Relaxed structures from a DFT study of an adlayer of SiF on Si-terminated tetragonal WSi2(112)

They can include metastable forms and reference structures, such as a clean host or a free molecule. Learned potentials proposed many of the starting structures, and made any amorphous part.

A slab (F10Si70W24), relaxed in rev-vdW-DF2 with the first 48 atoms held:
104
Lattice="12.8777 0 0 -3.2607 9.6582 0 0 0 25" pbc="T T F"
Si 3.079 3.092 6
Si 9.518 3.092 6
Si -0.154 6.311 6
Si 6.285 6.311 6
Si 3.051 9.531 6
Si 9.49 9.531 6
Si 5.51 2.3 6.67
Si 11.949 2.3 6.67
Si 2.276 5.519 6.67
Si 8.715 5.519 6.67
Si -0.957 8.739 6.67
Si 5.482 8.739 6.67
W 1.479 1.485 7.322
W 7.918 1.485 7.322
W 4.685 4.705 7.322
W 11.124 4.705 7.322
W 1.451 7.924 7.322
W 7.89 7.924 7.322
Si 3.887 0.671 7.973
Si 10.326 0.671 7.973
Si 0.654 3.89 7.973
Si 7.093 3.89 7.973
Si 3.86 7.109 7.973
Si 10.299 7.109 7.973
Si 3.085 3.098 8.643
Si 9.524 3.098 8.643
Si -0.148 6.317 8.643
Si 6.29 6.317 8.643
Si 3.057 9.537 8.643
Si 9.496 9.537 8.643
W 5.493 2.283 9.294
W 11.932 2.283 9.294
W 2.26 5.503 9.294
W 8.699 5.503 9.294
W -0.973 8.722 9.294
W 5.465 8.722 9.294
Si 1.462 1.468 9.946
Si 7.901 1.468 9.946
Si 4.668 4.688 9.946
Si 11.107 4.688 9.946
Si 1.435 7.907 9.946
Si 7.874 7.907 9.946
Si 3.893 0.676 10.616
Si 10.332 0.676 10.616
Si 0.66 3.896 10.616
Si 7.099 3.896 10.616
Si 3.866 7.115 10.616
Si 10.304 7.115 10.616
W 3.057 9.539 11.227
W 9.501 9.533 11.235
W 3.068 3.074 11.312
W 9.523 3.076 11.289
W -0.155 6.312 11.3
W 6.275 6.33 11.304
Si 11.915 2.286 11.89
Si 8.694 5.515 11.921
Si 5.499 2.24 11.974
Si 2.258 5.521 11.962
Si -1.006 8.711 11.982
Si 5.414 8.738 12.042
Si 1.497 7.974 12.54
Si 1.583 1.424 12.573
Si 11.059 4.649 12.619
Si 7.927 7.972 12.556
Si 7.924 1.47 12.654
Si 4.619 4.659 12.658
W 0.629 3.926 13.203
W 7.091 3.965 13.171
W 10.311 7.094 13.208
W 3.957 0.618 13.279
W 10.446 0.654 13.279
W 3.855 7.111 13.26
Si 9.338 3.141 13.876
Si -0.289 6.215 13.862
Si 6.155 6.268 13.878
Si 3.001 3.18 13.976
Si -0.229 1.683 14.215
Si 5.935 1.853 14.519
Si 8.47 5.699 14.589
Si -0.93 8.662 14.647
Si 2.011 5.584 14.672
Si 9.034 8.752 14.726
Si 2.385 8.642 14.792
Si 5.59 8.882 14.754
Si 10.559 1.969 15.443
Si -0.773 3.905 15.434
Si 5.788 4.006 15.446
Si 2.974 1.35 15.506
Si 4.171 5.766 15.498
Si 10.595 5.801 15.495
Si 7.272 7.551 15.84
Si 7.127 0.344 15.925
Si 0.729 7.392 15.852
Si 0.822 0.532 16.042
F 0.087 3.909 16.816
F 6.694 4.132 16.791
F -2.255 6.708 16.844
F 3.864 1.328 16.864
F 9.98 1.61 16.905
F 4.23 6.632 16.87
F 0.5 6.98 17.388
F 7.084 7.104 17.372
F 7.213 0.716 17.483
F 0.456 0.671 17.604

A slab (F10Si70W24), relaxed in rev-vdW-DF2 with the first 48 atoms held:
104
Lattice="12.8777 0 0 -3.2607 9.6582 0 0 0 25" pbc="T T F"
Si 3.079 3.092 6
Si 9.518 3.092 6
Si -0.154 6.311 6
Si 6.285 6.311 6
Si 3.051 9.531 6
Si 9.49 9.531 6
Si 5.51 2.3 6.67
Si 11.949 2.3 6.67
Si 2.276 5.519 6.67
Si 8.715 5.519 6.67
Si -0.957 8.739 6.67
Si 5.482 8.739 6.67
W 1.479 1.485 7.322
W 7.918 1.485 7.322
W 4.685 4.705 7.322
W 11.124 4.705 7.322
W 1.451 7.924 7.322
W 7.89 7.924 7.322
Si 3.887 0.671 7.973
Si 10.326 0.671 7.973
Si 0.654 3.89 7.973
Si 7.093 3.89 7.973
Si 3.86 7.109 7.973
Si 10.299 7.109 7.973
Si 3.085 3.098 8.643
Si 9.524 3.098 8.643
Si -0.148 6.317 8.643
Si 6.29 6.317 8.643
Si 3.057 9.537 8.643
Si 9.496 9.537 8.643
W 5.493 2.283 9.294
W 11.932 2.283 9.294
W 2.26 5.503 9.294
W 8.699 5.503 9.294
W -0.973 8.722 9.294
W 5.465 8.722 9.294
Si 1.462 1.468 9.946
Si 7.901 1.468 9.946
Si 4.668 4.688 9.946
Si 11.107 4.688 9.946
Si 1.435 7.907 9.946
Si 7.874 7.907 9.946
Si 3.893 0.676 10.616
Si 10.332 0.676 10.616
Si 0.66 3.896 10.616
Si 7.099 3.896 10.616
Si 3.866 7.115 10.616
Si 10.304 7.115 10.616
W 3.054 9.537 11.225
W 9.493 9.537 11.225
W 3.078 3.068 11.299
W 9.517 3.068 11.299
W -0.163 6.326 11.288
W 6.276 6.326 11.288
Si 5.495 2.248 11.943
Si 11.934 2.248 11.943
Si 2.27 5.509 11.935
Si 8.709 5.51 11.935
Si -1.021 8.747 11.981
Si 5.418 8.747 11.981
Si 1.49 7.974 12.548
Si 7.929 7.974 12.548
Si 4.635 4.644 12.638
Si 11.074 4.644 12.638
Si 1.473 1.475 12.672
Si 7.912 1.475 12.672
W 0.667 3.965 13.176
W 7.106 3.965 13.176
W 3.879 7.113 13.227
W 10.318 7.113 13.227
W 3.952 0.637 13.26
W 10.391 0.637 13.26
Si -0.265 6.239 13.841
Si 6.174 6.24 13.841
Si 3 3.186 13.977
Si 9.439 3.186 13.977
Si -0.54 1.888 14.467
Si 5.899 1.889 14.467
Si 2.034 5.675 14.62
Si 8.472 5.674 14.62
Si -0.888 8.686 14.656
Si 5.551 8.686 14.656
Si 2.596 8.818 14.708
Si 9.035 8.817 14.709
Si -0.645 4.036 15.43
Si 5.795 4.037 15.431
Si 2.926 1.358 15.496
Si 9.365 1.357 15.496
Si 4.174 5.776 15.486
Si 10.612 5.776 15.486
Si 0.879 7.543 15.832
Si 7.318 7.543 15.832
Si 0.739 0.658 16.039
Si 7.179 0.658 16.039
F 3.842 1.311 16.836
F 10.283 1.308 16.835
F 0.205 4.102 16.814
F 6.646 4.103 16.814
F -2.197 6.651 16.851
F 4.243 6.651 16.851
F 0.663 7.168 17.378
F 7.101 7.166 17.378
F 0.482 0.656 17.626
F 6.922 0.657 17.626

A slab (F10Si70W24), relaxed in rev-vdW-DF2 with the first 48 atoms held:
104
Lattice="12.8777 0 0 -3.2607 9.6582 0 0 0 25" pbc="T T F"
Si 3.079 3.092 6
Si 9.518 3.092 6
Si -0.154 6.311 6
Si 6.285 6.311 6
Si 3.051 9.531 6
Si 9.49 9.531 6
Si 5.51 2.3 6.67
Si 11.949 2.3 6.67
Si 2.276 5.519 6.67
Si 8.715 5.519 6.67
Si -0.957 8.739 6.67
Si 5.482 8.739 6.67
W 1.479 1.485 7.322
W 7.918 1.485 7.322
W 4.685 4.705 7.322
W 11.124 4.705 7.322
W 1.451 7.924 7.322
W 7.89 7.924 7.322
Si 3.887 0.671 7.973
Si 10.326 0.671 7.973
Si 0.654 3.89 7.973
Si 7.093 3.89 7.973
Si 3.86 7.109 7.973
Si 10.299 7.109 7.973
Si 3.085 3.098 8.643
Si 9.524 3.098 8.643
Si -0.148 6.317 8.643
Si 6.29 6.317 8.643
Si 3.057 9.537 8.643
Si 9.496 9.537 8.643
W 5.493 2.283 9.294
W 11.932 2.283 9.294
W 2.26 5.503 9.294
W 8.699 5.503 9.294
W -0.973 8.722 9.294
W 5.465 8.722 9.294
Si 1.462 1.468 9.946
Si 7.901 1.468 9.946
Si 4.668 4.688 9.946
Si 11.107 4.688 9.946
Si 1.435 7.907 9.946
Si 7.874 7.907 9.946
Si 3.893 0.676 10.616
Si 10.332 0.676 10.616
Si 0.66 3.896 10.616
Si 7.099 3.896 10.616
Si 3.866 7.115 10.616
Si 10.304 7.115 10.616
W 3.071 3.114 11.315
W 9.513 3.094 11.307
W -0.153 6.294 11.25
W 6.29 6.298 11.252
W 3.058 9.533 11.318
W 9.478 9.528 11.329
Si 2.26 5.517 11.93
Si 8.713 5.514 11.942
Si -0.979 8.725 11.919
Si 5.461 8.73 11.916
Si 5.517 2.283 11.959
Si 11.941 2.29 11.972
Si 7.887 1.455 12.64
Si 4.664 4.692 12.615
Si 11.122 4.697 12.645
Si 1.408 7.904 12.634
Si 1.45 1.422 12.681
Si 7.887 7.914 12.666
W 3.908 0.686 13.131
W 10.333 0.664 13.181
W 3.894 7.139 13.188
W 10.328 7.131 13.202
W 7.146 3.948 13.285
W 0.705 3.966 13.301
Si 6.218 6.25 13.746
Si -0.216 6.343 13.78
Si 2.939 2.838 13.93
Si 9.425 2.92 13.932
Si 2.917 9.44 13.976
Si 9.434 9.594 14.018
Si 12.079 2.302 14.605
Si 5.425 2.45 14.614
Si 2.689 5.24 14.585
Si 5.787 8.436 14.581
Si -0.539 8.633 14.614
Si 9.165 5.302 14.663
Si 9.264 0.992 15.498
Si 2.739 7.454 15.505
Si 9.231 7.657 15.496
Si 6.942 1.151 15.823
Si 0.16 4.833 15.77
Si 6.701 4.79 15.756
Si 10.782 4.009 15.93
Si 4.313 4.141 15.935
Si 0.487 7.217 16.225
Si 7.026 7.157 16.192
F 10.165 0.92 16.835
F 3.762 7.45 16.773
F 10.191 7.734 16.806
F 7.252 3.886 17.01
F 0.851 4.001 16.992
F 6.477 0.576 17.254
F 3.75 3.543 17.321
F 10.214 3.634 17.39
F 0.405 7.539 17.803
F 6.868 7.473 17.765

A slab (F12Si72W24), relaxed in rev-vdW-DF2 with the first 48 atoms held:
108
Lattice="12.8777 0 0 -3.2607 9.6582 0 0 0 25" pbc="T T F"
Si 3.079 3.092 6
Si 9.518 3.092 6
Si -0.154 6.311 6
Si 6.285 6.311 6
Si 3.051 9.531 6
Si 9.49 9.531 6
Si 5.51 2.3 6.67
Si 11.949 2.3 6.67
Si 2.276 5.519 6.67
Si 8.715 5.519 6.67
Si -0.957 8.739 6.67
Si 5.482 8.739 6.67
W 1.479 1.485 7.322
W 7.918 1.485 7.322
W 4.685 4.705 7.322
W 11.124 4.705 7.322
W 1.451 7.924 7.322
W 7.89 7.924 7.322
Si 3.887 0.671 7.973
Si 10.326 0.671 7.973
Si 0.654 3.89 7.973
Si 7.093 3.89 7.973
Si 3.86 7.109 7.973
Si 10.299 7.109 7.973
Si 3.085 3.098 8.643
Si 9.524 3.098 8.643
Si -0.148 6.317 8.643
Si 6.29 6.317 8.643
Si 3.057 9.537 8.643
Si 9.496 9.537 8.643
W 5.493 2.283 9.294
W 11.932 2.283 9.294
W 2.26 5.503 9.294
W 8.699 5.503 9.294
W -0.973 8.722 9.294
W 5.465 8.722 9.294
Si 1.462 1.468 9.946
Si 7.901 1.468 9.946
Si 4.668 4.688 9.946
Si 11.107 4.688 9.946
Si 1.435 7.907 9.946
Si 7.874 7.907 9.946
Si 3.893 0.676 10.616
Si 10.332 0.676 10.616
Si 0.66 3.896 10.616
Si 7.099 3.896 10.616
Si 3.866 7.115 10.616
Si 10.304 7.115 10.616
W 3.073 3.091 11.318
W 9.512 3.091 11.318
W -0.158 6.301 11.254
W 6.281 6.301 11.253
W 3.049 9.532 11.332
W 9.488 9.532 11.332
Si 2.266 5.511 11.927
Si 8.705 5.511 11.926
Si -0.979 8.732 11.924
Si 5.46 8.732 11.924
Si 5.509 2.276 11.957
Si 11.947 2.276 11.957
Si 1.457 1.461 12.637
Si 7.896 1.462 12.637
Si 4.671 4.697 12.622
Si 11.109 4.697 12.623
Si 1.423 7.904 12.631
Si 7.861 7.904 12.631
W 3.917 0.675 13.209
W 10.356 0.675 13.209
W 3.883 7.14 13.207
W 10.322 7.14 13.207
W 0.7 3.953 13.271
W 7.138 3.954 13.272
Si -0.223 6.269 13.751
Si 6.216 6.27 13.751
Si 2.973 2.911 13.993
Si 9.412 2.912 13.993
Si 2.911 9.439 14.018
Si 9.349 9.439 14.017
Si 5.506 2.464 14.627
Si 11.947 2.462 14.627
Si 2.636 5.281 14.605
Si 9.074 5.282 14.605
Si -0.664 8.467 14.596
Si 5.773 8.468 14.597
Si 2.829 1.033 15.53
Si 9.267 1.034 15.53
Si 2.754 7.492 15.536
Si 9.19 7.492 15.536
Si 0.165 4.799 15.738
Si 6.601 4.801 15.739
Si 0.519 1.109 15.877
Si 6.957 1.113 15.877
Si 4.233 4.12 15.933
Si 10.673 4.12 15.931
Si 0.508 7.173 16.212
Si 6.944 7.174 16.215
F 3.762 7.438 16.812
F 10.198 7.44 16.811
F 3.724 0.936 16.869
F 10.162 0.934 16.869
F 0.763 3.934 16.997
F 7.199 3.938 16.999
F 0.127 0.571 17.338
F 6.566 0.571 17.337
F 3.755 3.711 17.415
F 10.196 3.711 17.413
F 0.377 7.456 17.792
F 6.818 7.457 17.795

A slab (F12Si72W24), relaxed in rev-vdW-DF2 with the first 48 atoms held:
108
Lattice="12.8777 0 0 -3.2607 9.6582 0 0 0 25" pbc="T T F"
Si 3.079 3.092 6
Si 9.518 3.092 6
Si -0.154 6.311 6
Si 6.285 6.311 6
Si 3.051 9.531 6
Si 9.49 9.531 6
Si 5.51 2.3 6.67
Si 11.949 2.3 6.67
Si 2.276 5.519 6.67
Si 8.715 5.519 6.67
Si -0.957 8.739 6.67
Si 5.482 8.739 6.67
W 1.479 1.485 7.322
W 7.918 1.485 7.322
W 4.685 4.705 7.322
W 11.124 4.705 7.322
W 1.451 7.924 7.322
W 7.89 7.924 7.322
Si 3.887 0.671 7.973
Si 10.326 0.671 7.973
Si 0.654 3.89 7.973
Si 7.093 3.89 7.973
Si 3.86 7.109 7.973
Si 10.299 7.109 7.973
Si 3.085 3.098 8.643
Si 9.524 3.098 8.643
Si -0.148 6.317 8.643
Si 6.29 6.317 8.643
Si 3.057 9.537 8.643
Si 9.496 9.537 8.643
W 5.493 2.283 9.294
W 11.932 2.283 9.294
W 2.26 5.503 9.294
W 8.699 5.503 9.294
W -0.973 8.722 9.294
W 5.465 8.722 9.294
Si 1.462 1.468 9.946
Si 7.901 1.468 9.946
Si 4.668 4.688 9.946
Si 11.107 4.688 9.946
Si 1.435 7.907 9.946
Si 7.874 7.907 9.946
Si 3.893 0.676 10.616
Si 10.332 0.676 10.616
Si 0.66 3.896 10.616
Si 7.099 3.896 10.616
Si 3.866 7.115 10.616
Si 10.304 7.115 10.616
W 3.074 3.079 11.253
W 9.513 3.088 11.252
W -0.166 6.309 11.34
W 6.285 6.315 11.334
W 3.048 9.522 11.323
W 9.483 9.525 11.264
Si 5.505 2.288 11.922
Si 11.932 2.3 11.931
Si 2.253 5.504 11.934
Si 8.695 5.52 11.931
Si -0.952 8.715 11.942
Si 5.486 8.72 11.971
Si 1.466 1.467 12.623
Si 7.907 1.482 12.628
Si 4.663 4.68 12.624
Si 11.089 4.684 12.651
Si 1.43 7.887 12.651
Si 7.87 7.91 12.663
W 0.684 3.904 13.223
W 7.109 3.917 13.199
W 3.904 7.102 13.218
W 3.939 0.724 13.258
W 10.363 0.745 13.262
W 10.311 7.159 13.258
Si 3.029 3.025 13.751
Si 9.44 3.082 13.766
Si 9.45 9.463 13.76
Si -0.284 6.226 14.025
Si 6.18 6.22 14.023
Si 2.956 9.343 13.979
Si 5.862 2.056 14.594
Si 2.563 5.216 14.608
Si 9.031 5.319 14.608
Si -0.94 8.914 14.625
Si -0.488 1.971 14.689
Si 5.52 8.873 14.655
Si 5.962 4.243 15.544
Si -0.476 4.272 15.53
Si 2.834 7.43 15.53
Si 3.206 1.483 15.732
Si 9.87 1.6 15.733
Si 9.51 7.875 15.699
Si 7.118 7.598 15.832
Si 7.494 0.902 15.915
Si 0.528 7.571 15.877
Si 0.799 0.58 16.156
Si 3.709 3.88 16.22
Si 10.151 3.975 16.22
F 6.976 4.19 16.814
F 0.518 4.258 16.817
F 3.728 7.365 16.87
F 3.959 0.689 16.957
F 10.434 0.733 17.012
F 10.155 7.121 16.993
F 6.669 7.01 17.263
F 0.14 7.052 17.346
F 6.983 0.486 17.384
F 0.775 0.716 17.766
F 3.589 4.154 17.801
F 10.022 4.221 17.803

A slab (F12Si72W24), relaxed in rev-vdW-DF2 with the first 48 atoms held:
108
Lattice="12.8777 0 0 -3.2607 9.6582 0 0 0 25" pbc="T T F"
Si 3.079 3.092 6
Si 9.518 3.092 6
Si -0.154 6.311 6
Si 6.285 6.311 6
Si 3.051 9.531 6
Si 9.49 9.531 6
Si 5.51 2.3 6.67
Si 11.949 2.3 6.67
Si 2.276 5.519 6.67
Si 8.715 5.519 6.67
Si -0.957 8.739 6.67
Si 5.482 8.739 6.67
W 1.479 1.485 7.322
W 7.918 1.485 7.322
W 4.685 4.705 7.322
W 11.124 4.705 7.322
W 1.451 7.924 7.322
W 7.89 7.924 7.322
Si 3.887 0.671 7.973
Si 10.326 0.671 7.973
Si 0.654 3.89 7.973
Si 7.093 3.89 7.973
Si 3.86 7.109 7.973
Si 10.299 7.109 7.973
Si 3.085 3.098 8.643
Si 9.524 3.098 8.643
Si -0.148 6.317 8.643
Si 6.29 6.317 8.643
Si 3.057 9.537 8.643
Si 9.496 9.537 8.643
W 5.493 2.283 9.294
W 11.932 2.283 9.294
W 2.26 5.503 9.294
W 8.699 5.503 9.294
W -0.973 8.722 9.294
W 5.465 8.722 9.294
Si 1.462 1.468 9.946
Si 7.901 1.468 9.946
Si 4.668 4.688 9.946
Si 11.107 4.688 9.946
Si 1.435 7.907 9.946
Si 7.874 7.907 9.946
Si 3.893 0.676 10.616
Si 10.332 0.676 10.616
Si 0.66 3.896 10.616
Si 7.099 3.896 10.616
Si 3.866 7.115 10.616
Si 10.304 7.115 10.616
W 9.512 3.091 11.25
W 3.071 3.081 11.267
W 6.288 6.303 11.341
W 3.048 9.523 11.309
W 9.483 9.527 11.259
W -0.167 6.308 11.353
Si 5.506 2.295 11.924
Si 11.933 2.3 11.928
Si 2.25 5.506 11.93
Si 8.706 5.527 11.931
Si -0.956 8.717 11.985
Si 5.488 8.718 11.954
Si 1.474 1.463 12.618
Si 7.924 1.478 12.579
Si 4.652 4.674 12.645
Si 11.088 4.684 12.666
Si 1.422 7.895 12.66
Si 7.866 7.906 12.664
W 10.349 0.742 13.25
W 0.679 3.9 13.241
W 7.111 3.914 13.202
W 3.904 7.107 13.201
W 3.965 0.738 13.261
W 10.298 7.16 13.264
Si 9.412 9.441 13.741
Si 2.991 3.023 13.789
Si 9.438 3.065 13.763
Si -0.301 6.254 14.045
Si 6.191 6.266 13.988
Si 2.972 9.337 13.958
Si 6.001 2.04 14.592
Si 2.558 5.254 14.588
Si 9.086 5.271 14.607
Si 5.504 8.864 14.634
Si -0.458 1.943 14.689
Si -0.888 9.117 14.794
Si -0.436 4.296 15.533
Si 5.997 4.335 15.501
Si 2.819 7.458 15.523
Si 9.934 1.59 15.732
Si 3.892 1.7 15.718
Si 9.444 7.823 15.709
Si 7.073 7.594 15.829
Si 7.569 0.86 15.941
Si 0.509 7.58 15.872
Si 0.654 0.419 16.151
Si 3.76 4.046 16.231
Si 10.2 3.951 16.234
F 6.99 4.247 16.785
F 0.556 4.278 16.819
F 3.727 7.367 16.856
F 10.479 0.707 17.015
F 4.022 0.761 17.043
F 10.096 7.047 16.991
F 0.139 7.045 17.342
F 6.598 7.011 17.255
F 7.03 0.495 17.413
F 0.899 0.812 17.694
F 10.057 4.19 17.817
F 3.627 4.324 17.808

A slab (F12Si72W24), relaxed in rev-vdW-DF2 with the first 48 atoms held:
108
Lattice="12.8777 0 0 -3.2607 9.6582 0 0 0 25" pbc="T T F"
Si 3.079 3.092 6
Si 9.518 3.092 6
Si -0.154 6.311 6
Si 6.285 6.311 6
Si 3.051 9.531 6
Si 9.49 9.531 6
Si 5.51 2.3 6.67
Si 11.949 2.3 6.67
Si 2.276 5.519 6.67
Si 8.715 5.519 6.67
Si -0.957 8.739 6.67
Si 5.482 8.739 6.67
W 1.479 1.485 7.322
W 7.918 1.485 7.322
W 4.685 4.705 7.322
W 11.124 4.705 7.322
W 1.451 7.924 7.322
W 7.89 7.924 7.322
Si 3.887 0.671 7.973
Si 10.326 0.671 7.973
Si 0.654 3.89 7.973
Si 7.093 3.89 7.973
Si 3.86 7.109 7.973
Si 10.299 7.109 7.973
Si 3.085 3.098 8.643
Si 9.524 3.098 8.643
Si -0.148 6.317 8.643
Si 6.29 6.317 8.643
Si 3.057 9.537 8.643
Si 9.496 9.537 8.643
W 5.493 2.283 9.294
W 11.932 2.283 9.294
W 2.26 5.503 9.294
W 8.699 5.503 9.294
W -0.973 8.722 9.294
W 5.465 8.722 9.294
Si 1.462 1.468 9.946
Si 7.901 1.468 9.946
Si 4.668 4.688 9.946
Si 11.107 4.688 9.946
Si 1.435 7.907 9.946
Si 7.874 7.907 9.946
Si 3.893 0.676 10.616
Si 10.332 0.676 10.616
Si 0.66 3.896 10.616
Si 7.099 3.896 10.616
Si 3.866 7.115 10.616
Si 10.304 7.115 10.616
W 3.085 3.089 11.302
W 9.497 3.098 11.342
W -0.168 6.298 11.323
W 6.291 6.304 11.254
W 3.04 9.529 11.333
W 9.488 9.525 11.257
Si 11.92 2.299 11.933
Si 2.263 5.504 11.932
Si 8.716 5.502 11.935
Si -0.963 8.717 11.908
Si 5.461 8.743 11.932
Si 5.498 2.276 11.951
Si 1.454 1.47 12.585
Si 4.658 4.7 12.618
Si 7.856 7.91 12.633
Si 7.888 1.465 12.662
Si 11.114 4.684 12.662
Si 1.423 7.894 12.665
W 3.882 0.684 13.219
W 10.365 0.699 13.204
W 0.714 3.899 13.229
W 3.908 7.144 13.2
W 7.094 3.949 13.265
W 10.329 7.177 13.263
Si 6.226 6.26 13.748
Si 9.406 9.468 13.751
Si 2.935 2.911 14.027
Si 9.386 2.993 13.999
Si -0.24 6.192 14.014
Si 2.922 9.465 13.98
Si -0.612 1.997 14.625
Si 5.457 2.459 14.617
Si 2.582 5.308 14.579
Si 8.747 5.659 14.608
Si -0.824 8.669 14.557
Si 5.87 8.426 14.655
Si 9.27 0.986 15.507
Si -0.345 4.265 15.514
Si 2.881 7.458 15.511
Si 2.757 1.14 15.611
Si 6.477 4.735 15.733
Si 9.539 7.904 15.738
Si 6.962 1.154 15.851
Si 4.133 4.117 15.929
Si 10.226 4.324 15.853
Si 0.601 7.445 15.942
Si 0.502 0.616 16.223
Si 7.196 7.093 16.159
F 10.176 1 16.848
F 3.797 7.445 16.845
F 3.748 0.907 16.877
F 0.552 4.202 16.855
F 7.087 3.902 17.006
F 10.303 7.117 16.964
F 6.559 0.57 17.295
F 9.856 3.784 17.321
F 3.663 3.738 17.422
F 0.26 6.992 17.444
F 0.394 0.897 17.806
F 7.1 7.258 17.765

A slab (F13Si73W24), relaxed in rev-vdW-DF2 with the first 48 atoms held:
110
Lattice="12.8777 0 0 -3.2607 9.6582 0 0 0 25" pbc="T T F"
Si 3.079 3.092 6
Si 9.518 3.092 6
Si -0.154 6.311 6
Si 6.285 6.311 6
Si 3.051 9.531 6
Si 9.49 9.531 6
Si 5.51 2.3 6.67
Si 11.949 2.3 6.67
Si 2.276 5.519 6.67
Si 8.715 5.519 6.67
Si -0.957 8.739 6.67
Si 5.482 8.739 6.67
W 1.479 1.485 7.322
W 7.918 1.485 7.322
W 4.685 4.705 7.322
W 11.124 4.705 7.322
W 1.451 7.924 7.322
W 7.89 7.924 7.322
Si 3.887 0.671 7.973
Si 10.326 0.671 7.973
Si 0.654 3.89 7.973
Si 7.093 3.89 7.973
Si 3.86 7.109 7.973
Si 10.299 7.109 7.973
Si 3.085 3.098 8.643
Si 9.524 3.098 8.643
Si -0.148 6.317 8.643
Si 6.29 6.317 8.643
Si 3.057 9.537 8.643
Si 9.496 9.537 8.643
W 5.493 2.283 9.294
W 11.932 2.283 9.294
W 2.26 5.503 9.294
W 8.699 5.503 9.294
W -0.973 8.722 9.294
W 5.465 8.722 9.294
Si 1.462 1.468 9.946
Si 7.901 1.468 9.946
Si 4.668 4.688 9.946
Si 11.107 4.688 9.946
Si 1.435 7.907 9.946
Si 7.874 7.907 9.946
Si 3.893 0.676 10.616
Si 10.332 0.676 10.616
Si 0.66 3.896 10.616
Si 7.099 3.896 10.616
Si 3.866 7.115 10.616
Si 10.304 7.115 10.616
W 3.074 3.077 11.245
W 9.516 3.08 11.237
W -0.166 6.321 11.345
W 6.284 6.312 11.32
W 3.045 9.527 11.318
W 9.486 9.528 11.316
Si 5.489 2.286 11.929
Si 11.937 2.3 11.915
Si 2.26 5.514 11.914
Si 8.694 5.521 11.927
Si -0.97 8.722 11.972
Si 5.498 8.719 11.954
Si 7.899 1.468 12.622
Si 4.655 4.68 12.637
Si 11.088 4.681 12.635
Si 1.438 7.913 12.633
Si 1.46 1.474 12.655
Si 7.879 7.897 12.677
W 0.683 3.92 13.184
W 7.12 3.908 13.183
W 3.908 7.122 13.194
W 3.913 0.737 13.309
W 10.374 0.726 13.266
W 10.304 7.135 13.266
Si 9.458 3.019 13.727
Si 3.04 3.076 13.748
Si 9.442 9.423 13.886
Si 6.175 6.221 13.982
Si -0.271 6.275 14.013
Si 2.953 9.364 13.971
Si -0.397 2.032 14.63
Si 5.881 2.057 14.611
Si 9.024 5.163 14.562
Si 2.541 5.274 14.566
Si 5.52 8.868 14.627
Si -0.864 8.834 14.747
Si -0.522 4.392 15.445
Si 6.002 4.261 15.513
Si 2.964 7.451 15.516
Si 9.874 1.528 15.709
Si 3.215 1.673 15.817
Si 9.383 7.362 15.788
Si 7.499 0.894 15.925
Si 0.69 7.463 15.879
Si 7.017 7.534 15.854
Si 10.168 3.872 16.233
Si 3.755 4.022 16.197
Si 0.88 1.584 16.584
F 0.541 4.433 16.681
F 7.006 4.223 16.792
Si -2.195 9.004 16.779
F 3.809 7.356 16.882
F 10.505 0.68 16.971
F 4.001 0.839 16.996
F 9.775 6.378 17.075
F 6.512 6.976 17.279
F 7.019 0.482 17.405
F 0.335 6.976 17.366
F 10.103 3.915 17.838
F 3.634 4.361 17.768
F 0.628 2.276 18.015
F -1.623 8.607 18.224

A slab (F13Si73W24), relaxed in rev-vdW-DF2 with the first 48 atoms held:
110
Lattice="12.8777 0 0 -3.2607 9.6582 0 0 0 25" pbc="T T F"
Si 3.079 3.092 6
Si 9.518 3.092 6
Si -0.154 6.311 6
Si 6.285 6.311 6
Si 3.051 9.531 6
Si 9.49 9.531 6
Si 5.51 2.3 6.67
Si 11.949 2.3 6.67
Si 2.276 5.519 6.67
Si 8.715 5.519 6.67
Si -0.957 8.739 6.67
Si 5.482 8.739 6.67
W 1.479 1.485 7.322
W 7.918 1.485 7.322
W 4.685 4.705 7.322
W 11.124 4.705 7.322
W 1.451 7.924 7.322
W 7.89 7.924 7.322
Si 3.887 0.671 7.973
Si 10.326 0.671 7.973
Si 0.654 3.89 7.973
Si 7.093 3.89 7.973
Si 3.86 7.109 7.973
Si 10.299 7.109 7.973
Si 3.085 3.098 8.643
Si 9.524 3.098 8.643
Si -0.148 6.317 8.643
Si 6.29 6.317 8.643
Si 3.057 9.537 8.643
Si 9.496 9.537 8.643
W 5.493 2.283 9.294
W 11.932 2.283 9.294
W 2.26 5.503 9.294
W 8.699 5.503 9.294
W -0.973 8.722 9.294
W 5.465 8.722 9.294
Si 1.462 1.468 9.946
Si 7.901 1.468 9.946
Si 4.668 4.688 9.946
Si 11.107 4.688 9.946
Si 1.435 7.907 9.946
Si 7.874 7.907 9.946
Si 3.893 0.676 10.616
Si 10.332 0.676 10.616
Si 0.66 3.896 10.616
Si 7.099 3.896 10.616
Si 3.866 7.115 10.616
Si 10.304 7.115 10.616
W 9.507 3.088 11.224
W -0.141 6.317 11.306
W 6.267 6.291 11.28
W 3.053 9.522 11.291
W 9.473 9.539 11.269
W 3.097 3.085 11.357
Si 11.87 2.309 11.934
Si 2.279 5.502 11.924
Si -0.978 8.745 11.939
Si 5.491 8.715 11.937
Si 5.506 2.282 11.975
Si 8.708 5.47 11.963
Si 7.969 1.516 12.55
Si 11.063 4.682 12.556
Si 1.443 7.929 12.581
Si 1.41 1.471 12.658
Si 4.732 4.683 12.678
Si 7.869 7.881 12.662
W 10.336 7.132 13.122
W 10.363 0.689 13.219
W 0.641 3.933 13.178
W 3.871 0.707 13.253
W 7.168 3.874 13.263
W 3.908 7.111 13.252
Si 6.351 6.314 13.878
Si 2.902 9.392 13.867
Si 9.454 9.405 13.879
Si 2.905 3.129 13.992
Si -0.422 6.12 14.016
Si -0.66 2.07 14.532
Si 2.151 5.708 14.51
Si 5.255 9.085 14.55
Si 5.812 1.984 14.621
Si 9.018 5.455 14.624
Si -0.793 8.497 14.66
Si 8.952 2.306 14.757
Si 2.777 1.205 15.528
Si 6.061 4.157 15.487
Si -0.471 4.298 15.529
Si 7.381 8.98 15.473
Si 4.233 6.813 15.823
Si 3.762 4.405 15.913
Si 0.886 7.234 15.915
Si 10.143 3.903 16.021
Si 7.301 0.856 16.115
Si 8.651 7.119 16.241
Si 0.545 1.152 16.363
Si -2.308 8.489 16.587
F 0.593 4.139 16.741
Si 2.781 8.48 16.666
F 10.621 0.322 16.781
F 3.789 1.086 16.8
F 5.557 6.779 16.801
F 6.91 4.244 16.856
F 3.341 3.785 17.335
F 0.296 6.67 17.313
F 7.661 1.265 17.637
F 9.935 3.976 17.613
F 8.155 6.742 17.729
F 0.389 1.742 17.853
F -1.64 8.374 18.051
F 2.52 8.568 18.253
